Relaxed structures from a DFT study of one Cr atom on free-standing monolayer 1H-MoS2 with O in place of both S atoms of one column

They can include metastable forms and reference structures, such as a clean host or a free molecule. Learned potentials proposed many of the starting structures, and made any amorphous part.

A slab (CrMo27O2S52, net moment 2 μB), relaxed in r2SCAN+rVV10:
82
Lattice="14.2758 8.2421 0 -14.2758 8.2421 0 0 0 17" pbc="T T F"
Cr 1.077 0.625 6.301
S -4.752 2.75 7.587
S -1.569 2.69 7.585
S 1.564 2.709 7.561
S 4.774 2.76 7.579
S -9.53 5.511 7.591
S -6.343 5.504 7.592
S -3.162 5.486 7.592
S 0.003 5.481 7.591
S 3.176 5.49 7.589
S 6.358 5.511 7.589
S 9.539 5.512 7.588
S -11.151 8.248 7.561
S -4.749 8.248 7.592
S -1.579 8.243 7.592
S 1.592 8.245 7.592
S -7.937 8.254 7.589
S 4.764 8.254 7.592
S 7.952 8.256 7.589
S 11.167 8.261 7.586
S -6.328 10.999 7.589
S -3.154 11.008 7.589
S 0.002 11 7.587
S 3.166 11.009 7.592
S 6.346 11.002 7.592
S -1.541 13.789 7.586
S 1.541 13.787 7.584
O 14.269 8.243 7.894
Mo -1.489 0.863 9.137
Mo -3.155 3.64 9.14
Mo -0.008 3.636 9.143
Mo 3.188 3.65 9.141
Mo -6.34 3.671 9.145
Mo 6.354 3.673 9.14
Mo -7.938 6.424 9.143
Mo -4.75 6.411 9.146
Mo -1.577 6.405 9.146
Mo 1.59 6.404 9.143
Mo 4.763 6.417 9.143
Mo 7.951 6.426 9.143
Mo 11.136 6.434 9.138
Mo -9.524 9.185 9.141
Mo -6.341 9.165 9.143
Mo -3.161 9.17 9.144
Mo 0.006 9.165 9.145
Mo 3.174 9.171 9.145
Mo 6.358 9.168 9.145
Mo 9.548 9.165 9.141
Mo -4.739 11.921 9.143
Mo -1.568 11.935 9.141
Mo 1.571 11.939 9.139
Mo 4.755 11.923 9.146
Mo 3.141 14.666 9.143
Mo -0.001 14.769 9.137
Mo 1.486 0.862 9.162
O 14.262 8.238 10.262
S -4.746 2.749 10.697
S -1.562 2.686 10.695
S 1.582 2.699 10.688
S 4.766 2.756 10.697
S -9.534 5.515 10.698
S -6.345 5.505 10.698
S -3.161 5.479 10.697
S 0.005 5.476 10.698
S 3.179 5.483 10.695
S 6.358 5.507 10.695
S 9.543 5.514 10.696
S -4.751 8.249 10.697
S -1.579 8.244 10.699
S 1.591 8.243 10.698
S -11.15 8.269 10.688
S -7.941 8.259 10.695
S 4.765 8.252 10.697
S 7.956 8.255 10.697
S 11.171 8.264 10.693
S -6.332 11.001 10.695
S -3.152 11.011 10.697
S 0.004 11.005 10.697
S 3.16 11.013 10.696
S 6.346 11.001 10.699
S -1.537 13.791 10.693
S 1.541 13.795 10.695

A slab (CrMo27O2S52, net moment 2 μB), relaxed in r2SCAN+rVV10:
82
Lattice="14.2758 8.2421 0 -14.2758 8.2421 0 0 0 17" pbc="T T F"
S -4.761 2.759 6.465
S -1.551 2.771 6.463
S 4.745 2.751 6.525
S -9.532 5.513 6.498
S -6.345 5.516 6.479
S -3.163 5.513 6.48
S 0.017 5.474 6.517
S 3.162 5.459 6.525
S 6.348 5.494 6.507
S 1.584 8.238 6.51
S 4.749 8.232 6.496
S 7.928 8.24 6.48
S 11.109 8.214 6.464
S -7.943 8.261 6.5
S -4.746 8.271 6.496
S -1.575 8.255 6.507
S -6.334 11.009 6.51
S -3.138 11.031 6.526
S -0.001 11.015 6.525
S 3.159 11.005 6.5
S 6.335 10.994 6.479
S -4.724 13.748 6.517
S 1.57 2.646 6.574
S -11.175 8.261 6.552
S -1.498 13.816 6.574
S 1.543 13.805 6.552
O -0.016 0.019 7.1
Mo -1.604 0.936 7.971
Mo -6.347 3.674 8.026
Mo -3.181 3.676 8.026
Mo -7.93 6.421 8.046
Mo -4.752 6.425 8.039
Mo 6.344 9.16 8.039
Mo 9.51 9.173 8.026
Mo 4.759 11.914 8.046
Mo 0.006 3.645 8.085
Mo 3.164 3.634 8.101
Mo 6.349 3.668 8.069
Mo -11.097 6.417 8.087
Mo -1.581 6.412 8.054
Mo 1.588 6.405 8.073
Mo 4.757 6.404 8.063
Mo 7.941 6.421 8.054
Mo 11.131 6.429 8.085
Mo -9.519 9.164 8.076
Mo -6.34 9.17 8.055
Mo -3.159 9.178 8.063
Mo 0.006 9.166 8.069
Mo 3.173 9.163 8.055
Mo -4.744 11.921 8.073
Mo -1.557 11.942 8.101
Mo 1.589 11.919 8.076
Mo -12.746 9.07 8.177
Mo 0.057 14.76 8.177
S -1.603 2.717 9.598
S -4.767 2.762 9.577
S -9.495 5.492 9.616
S -6.338 5.501 9.59
S -3.177 5.496 9.596
S -0.003 5.496 9.624
S 3.174 5.49 9.632
S 6.354 5.506 9.617
S 9.523 5.511 9.624
O -13.849 8.006 9.581
S -7.918 8.244 9.612
S -1.583 8.243 9.617
S 1.595 8.247 9.62
S 4.764 8.247 9.605
S -4.751 8.25 9.605
S 7.936 8.26 9.596
S 11.13 8.287 9.598
S -9.503 10.989 9.637
S -6.336 10.995 9.62
S -3.158 11.005 9.632
S 0.016 10.992 9.638
S 3.187 10.992 9.613
S 6.351 10.995 9.59
S 1.567 2.699 9.675
S -11.065 8.241 9.658
S 1.615 13.719 9.658
S -1.545 13.793 9.675
Cr -0.939 0.552 10.537

A slab (CrMo27O2S52, net moment 2 μB), relaxed in r2SCAN+rVV10:
82
Lattice="14.2758 8.2421 0 -14.2758 8.2421 0 0 0 17" pbc="T T F"
Cr -0.941 0.551 6.464
S 1.566 2.699 7.325
S -11.066 8.242 7.342
S 1.613 13.72 7.342
S -1.546 13.794 7.325
S -1.604 2.717 7.402
S -4.769 2.763 7.423
S -9.496 5.493 7.383
S -6.339 5.502 7.41
S -3.178 5.497 7.404
S -0.004 5.497 7.376
S 3.173 5.49 7.368
S 6.353 5.507 7.384
S 9.521 5.512 7.376
O -13.85 8.006 7.42
S -7.919 8.245 7.388
S -1.584 8.244 7.383
S 1.593 8.248 7.38
S 4.762 8.248 7.395
S -4.753 8.251 7.395
S 7.934 8.261 7.404
S 11.128 8.288 7.402
S -9.504 10.99 7.363
S -6.338 10.996 7.38
S -3.16 11.007 7.368
S 0.014 10.993 7.363
S 3.185 10.993 7.388
S 6.35 10.996 7.41
Mo -12.748 9.071 8.823
Mo 0.055 14.761 8.824
Mo 0.005 3.646 8.915
Mo 3.162 3.635 8.899
Mo 6.348 3.669 8.931
Mo -11.099 6.418 8.913
Mo -1.583 6.413 8.946
Mo 1.587 6.406 8.927
Mo 4.755 6.405 8.937
Mo 7.94 6.422 8.946
Mo 11.129 6.43 8.915
Mo -9.52 9.165 8.924
Mo -6.342 9.171 8.945
Mo -3.16 9.179 8.937
Mo 0.005 9.168 8.931
Mo 3.171 9.164 8.945
Mo -4.746 11.922 8.927
Mo -1.558 11.944 8.899
Mo 1.588 11.92 8.924
Mo -1.606 0.937 9.029
Mo -6.349 3.675 8.974
Mo -3.182 3.677 8.974
Mo -7.931 6.422 8.954
Mo -4.753 6.426 8.961
Mo 6.342 9.161 8.961
Mo 9.509 9.174 8.974
Mo 4.757 11.915 8.954
O -0.018 0.02 9.9
S 1.569 2.647 10.426
S -11.177 8.262 10.448
S -1.5 13.817 10.426
S 1.542 13.805 10.448
S -4.763 2.76 10.535
S -1.552 2.772 10.536
S 4.743 2.752 10.475
S -9.533 5.514 10.502
S -6.347 5.517 10.521
S -3.165 5.514 10.52
S 0.015 5.475 10.483
S 3.161 5.46 10.474
S 6.346 5.495 10.493
S 1.582 8.239 10.49
S 4.747 8.233 10.504
S 7.927 8.241 10.521
S 11.107 8.215 10.536
S -7.944 8.262 10.5
S -4.748 8.271 10.504
S -1.577 8.256 10.493
S -6.335 11.009 10.49
S -3.139 11.032 10.475
S -0.003 11.016 10.475
S 3.157 11.006 10.5
S 6.333 10.995 10.521
S -4.725 13.749 10.483
